Relaxed point defects in Sc2Ir2O7 (Fd-3m)

Each is one defect in a periodic cell, named by the atoms that it adds and removes. Nearby atoms may have rearranged, and its site needn't be the most stable one. Unless it was free, the lattice is the bulk crystal's, which may come from another functional.

One O vacancy (Ir16O55Sc16, net moment 15.9 μB), relaxed in r2SCAN:
87
Lattice="0 9.8552 0 -9.8552 0 0 0 0 9.8552" pbc="T T T"
Sc -9.814 0.005 0.005
Ir -7.364 7.445 0.038
Ir -4.969 0.219 0.219
O -1.248 3.736 0.902
O -6.232 8.802 1.075
O -8.534 1.232 1.232
O -1.455 1.232 1.232
O -3.701 3.35 1.215
O -8.667 3.996 1.219
O -6.416 6.159 1.232
O -3.696 6.159 1.232
O -0.934 6.159 1.232
O -8.667 8.323 1.245
O -3.701 8.969 1.249
O -6.232 3.517 1.389
O -1.248 8.583 1.562
Ir -4.969 2.245 2.245
Ir -7.364 4.874 2.425
Sc -9.814 2.459 2.459
Sc -2.522 4.875 2.468
Ir -0.002 7.347 2.474
Sc -4.921 7.368 2.504
Ir -2.431 9.848 2.471
Sc -7.495 9.752 2.567
O -3.701 1.215 3.35
O -8.563 6.134 3.385
O -6.232 1.389 3.517
O -1.248 0.902 3.736
O -8.332 3.652 3.652
O -4.029 3.665 3.665
O -1.243 3.666 3.666
O -6.123 5.799 3.663
O -1.202 6.407 3.725
O -8.908 8.57 3.749
O -3.385 8.623 3.696
O -6.151 8.546 3.773
O -8.667 1.219 3.996
O -3.688 6.166 3.969
Ir -7.364 2.425 4.874
Sc -2.522 2.468 4.875
Ir -4.91 4.902 4.902
Sc -0.001 4.905 4.905
Ir -2.443 7.386 4.933
Sc -7.399 7.368 4.951
Sc -4.921 9.814 4.951
Ir -0.002 9.845 4.972
O -6.123 3.663 5.799
O -1.202 8.594 5.912
O -8.563 3.385 6.134
O -6.416 1.232 6.159
O -3.696 1.232 6.159
O -0.934 1.232 6.159
O -3.688 3.969 6.166
O -8.644 6.159 6.159
O -5.83 6.159 6.159
O -1.535 6.159 6.159
O -3.688 8.35 6.153
O -8.563 8.934 6.185
O -1.202 3.725 6.407
O -6.123 8.656 6.52
Ir -0.002 2.474 7.347
Ir -7.364 0.038 7.445
Sc -4.921 2.504 7.368
Ir -2.443 4.933 7.386
Sc -7.399 4.951 7.368
Ir -4.91 7.417 7.417
Sc -0.001 7.414 7.414
Sc -2.522 9.851 7.444
O -8.667 1.245 8.323
O -3.688 6.153 8.35
O -6.151 3.773 8.546
O -1.248 1.562 8.583
O -8.908 3.749 8.57
O -3.385 3.696 8.623
O -1.202 5.912 8.594
O -6.123 6.52 8.656
O -8.332 8.667 8.667
O -4.029 8.654 8.654
O -1.243 8.653 8.653
O -6.232 1.075 8.802
O -8.563 6.185 8.934
O -3.701 1.249 8.969
Ir -2.431 2.471 9.848
Sc -7.495 2.567 9.752
Sc -4.921 4.951 9.814
Ir -0.002 4.972 9.845
Sc -2.522 7.444 9.851
